Relaxed surfaces of MgZnTe2 (P-4m2)

Miller indices refer to the conventional cell with roughly a = 4.5 Å, c = 6.4 Å. A slab's termination, or an adsorbate's site, needn't be the most stable one. Unless it was free, the lattice is the bulk crystal's, which may come from another functional.

A (112) slab (7 Mg, 14 Te and 7 Zn atoms), relaxed in r2SCAN+rVV10:
28
Lattice="6.2354 0 0 0 8.8774 0 0 0 27.7693" pbc="T T F"
Te 4.72 2.206 6.985
Te 4.516 6.825 7.096
Mg 5.879 4.553 7.725
Zn 5.845 0.04 7.809
Mg 3.228 2.295 9.309
Te 1.646 0.01 9.42
Zn 3.229 6.735 9.381
Te 1.665 4.587 9.545
Te 4.756 6.705 11.584
Mg 0.071 0.13 11.698
Te 4.721 2.405 11.695
Zn 0.077 4.541 11.685
Te 1.645 4.515 13.814
Zn 3.209 2.367 13.885
Mg 3.205 6.805 13.885
Te 1.645 0.219 13.956
Zn 0.077 0.193 16.084
Te 4.721 2.329 16.075
Mg 0.071 4.604 16.072
Te 4.756 6.906 16.185
Te 1.665 0.147 18.225
Te 1.646 4.723 18.35
Zn 3.229 6.876 18.388
Mg 3.228 2.439 18.46
Mg 5.879 0.181 20.044
Zn 5.845 4.694 19.96
Te 4.516 6.786 20.673
Te 4.72 2.528 20.785

A (100) slab (4 Mg, 8 Te and 4 Zn atoms), relaxed in r2SCAN+rVV10 with the first 8 atoms held:
16
Lattice="4.4091 0 0 0 6.3188 0 0 0 29.7519" pbc="T T F"
Mg 0 0 11.569
Te 2.205 1.675 11.569
Zn 2.205 3.159 13.774
Te 0 4.643 13.774
Mg 0 0 15.978
Te 2.205 1.675 15.978
Zn 2.205 3.159 18.183
Te 0 4.643 18.183
Te 2.205 1.853 6.995
Mg 0 0.44 7.65
Zn 2.205 3.109 9.297
Te 0 4.632 9.365
Te 2.205 1.61 20.329
Mg 0 6.24 20.496
Zn 2.205 3.577 22.02
Te 0 4.704 22.806

A (001) slab (4 Mg, 8 Te and 4 Zn atoms), relaxed in r2SCAN+rVV10:
16
Lattice="6.2354 0 0 0 6.2354 0 0 0 26.9576" pbc="T T F"
Zn 3.118 0 8.586
Te 4.846 1.728 8.585
Te 1.389 4.507 8.585
Mg 0 0 10.308
Mg 3.118 3.118 10.308
Te 1.578 1.54 11.995
Te 4.657 4.696 11.995
Zn 0 3.118 13.444
Zn 3.118 0 13.514
Te 4.696 1.578 14.963
Te 1.54 4.657 14.963
Mg 0 0 16.649
Mg 3.118 3.118 16.649
Te 1.728 1.389 18.372
Zn 0 3.118 18.372
Te 4.507 4.846 18.372

A (210) slab (7 Mg, 14 Te and 7 Zn atoms), relaxed in r2SCAN+rVV10 with the first 12 atoms held:
28
Lattice="6.3188 0 0 0 9.8591 0 0 0 29.1086" pbc="T T F"
Te 1.675 0 12.09
Zn 3.159 4.93 12.09
Te 4.643 2.958 13.075
Mg 0 7.887 13.075
Zn 3.159 0.986 14.061
Te 1.675 5.915 14.061
Mg 0 3.944 15.047
Te 4.643 8.873 15.047
Te 1.675 1.972 16.033
Zn 3.159 6.901 16.033
Mg 0 0 17.019
Te 4.643 4.93 17.019
Te 1.918 7.889 8.028
Te 4.663 1.149 9.046
Mg 0.651 5.968 9.46
Mg 0.093 9.102 9.533
Zn 3.263 9.022 10.003
Te 1.97 3.775 10.071
Mg 6.312 2.144 11.046
Te 4.788 6.912 10.982
Zn 3.194 2.843 18.005
Te 1.682 7.849 18.007
Mg 0.07 5.782 19.023
Te 4.862 1.136 19.112
Zn 3.711 8.756 19.369
Te 1.559 3.637 20.005
Zn 3.232 5.379 20.423
Te 4.881 7.112 21.025
